Relaxed point defects in CuAlBe6Zn4Mg4Te16 (I-4)

Each is one defect in a periodic cell, named by the atoms that it adds and removes. Nearby atoms may have rearranged, and its site needn't be the most stable one. Unless it was free, the lattice is the bulk crystal's, which may come from another functional.

Li in place of one Be atom (Al4Be23Cu4LiMg16Te64Zn16, charge -1), relaxed in r2SCAN:
128
Lattice="0 -12.0489 12.0255 12.0489 0 12.0255 -12.0489 0 12.0255" pbc="T T T"
Te 1.571 -1.419 4.583
Al -0.033 -0.034 6.06
Be 0.007 -6.016 6.198
Te 4.643 -1.372 7.305
Te 1.478 -4.58 7.615
Te -1.395 -1.678 7.6
Be -0.075 -8.898 9.031
Be 2.881 -6.097 8.983
Be -2.886 -5.943 8.986
Mg 2.981 -0.043 9.042
Be 0.074 -3.14 9.053
Te 1.45 -7.492 10.41
Te -1.445 -4.547 10.432
Te 4.356 -4.682 10.486
Te 1.329 -1.641 10.506
Te -4.603 -1.404 10.698
Te 7.405 -1.407 10.723
Be 0.006 -6.026 11.819
Zn -2.956 -9.071 12.041
Zn 2.927 -9.087 12.007
Al -6.017 -6.023 12.021
Al 6.014 -6.037 12.039
Zn -9.05 -2.968 12.027
Zn -2.961 -2.968 12.01
Zn 2.961 -2.973 12.042
Zn 9.087 -2.958 12.02
Cu -0.003 0.001 12.024
Be -6.009 -0.045 12.197
Te -1.398 -7.389 13.319
Te 1.4 -4.65 13.33
Te 1.525 -10.663 13.431
Te -7.416 -1.538 13.524
Te -1.632 -1.328 13.541
Te 10.417 -1.317 13.532
Te 4.671 -7.707 13.564
Te -4.634 -4.39 13.56
Te 7.377 -4.359 13.558
Te 4.547 -1.444 13.619
Mg 0.04 -9.068 14.969
Mg -0.038 -2.986 14.99
Mg 12.004 -2.978 15.007
Be -6.081 -2.91 15.01
Be -3.137 -0.081 14.998
Be 8.924 -0.076 15.003
Mg -3.033 -6.084 15.079
Mg 9.025 -6.052 15.06
Mg -9.003 -5.958 15.068
Mg 3.049 -6.007 15.075
Be 5.95 -2.891 15.058
Te -4.578 -1.479 16.435
Te 7.48 -1.488 16.445
Te -1.661 -10.707 16.509
Te 4.655 -10.483 16.529
Te -4.704 -7.67 16.524
Te 7.386 -7.63 16.519
Te -7.348 -4.365 16.514
Te 4.698 -4.384 16.516
Te 1.668 -1.347 16.501
Te 1.388 -7.438 16.745
Te -1.382 -4.626 16.74
Te 10.656 -4.627 16.742
Be 6.025 -0.003 17.835
Zn -8.989 -8.98 18.031
Zn -3.057 -9.004 18.047
Zn 3.098 -8.985 18.04
Cu -6.036 -6.013 18.029
Cu 6.021 -6.024 18.041
Zn -3.07 -3.056 18.013
Zn 8.992 -3.067 18.04
Zn 8.986 -8.98 18.062
Zn 3.064 -3.056 18.057
Zn -9.008 -3.046 18.064
Be 0.008 -6.033 18.221
Te -4.64 -10.663 19.336
Te 4.628 -1.377 19.34
Te 7.451 -10.665 19.361
Te 1.348 -10.381 19.579
Te -1.478 -7.471 19.63
Te 10.578 -7.456 19.623
Te -7.659 -7.342 19.557
Te 4.39 -7.334 19.574
Te -4.389 -4.701 19.551
Te 7.655 -4.703 19.558
Te 1.482 -4.586 19.63
Te -1.351 -1.674 19.566
Mg -6.075 -9.013 21.017
Mg 5.99 -9.005 20.999
Be 2.897 -6.101 21.018
Be -2.889 -5.946 21.012
Mg -5.997 -3.042 20.995
Mg 6.064 -3.043 21.008
Mg -2.98 -11.983 21.088
Mg 9.072 -12.022 21.086
Be -0.068 -8.916 21.067
Be 0.083 -3.139 21.064
Mg 2.98 -0.041 21.107
Te -1.32 -10.392 22.54
Te 10.693 -10.38 22.486
Te 1.456 -7.508 22.454
Te -4.354 -7.373 22.515
Te 7.695 -7.373 22.508
Te 4.361 -4.691 22.497
Te -1.45 -4.54 22.451
Te 1.317 -1.654 22.528
Te 4.635 -10.648 22.745
Te -7.406 -10.652 22.759
Be 0.01 -6.019 23.846
Cu 11.995 -12.03 23.986
Zn 2.969 -9.084 24.043
Zn -2.971 -9.086 24.086
Be 6.025 -12.046 24.236
Te -1.382 -7.402 25.344
Te 1.393 -4.632 25.341
Te 1.635 -10.723 25.568
Te 7.505 -10.602 25.642
Te 4.669 -7.684 25.588
Te -4.552 -10.609 25.653
Li -8.922 -11.988 27.03
Be 3.135 -11.968 27.025
Mg 0.037 -9.065 27.021
Be 6.103 -9.157 27.079
Be -5.927 -9.146 27.134
Te -1.669 -10.697 28.525
Te 4.575 -10.564 28.466
Te 1.393 -7.419 28.757
Be -6.006 -12.001 29.873
Al -0.002 -12.043 30.067
Te 1.358 -10.382 31.601
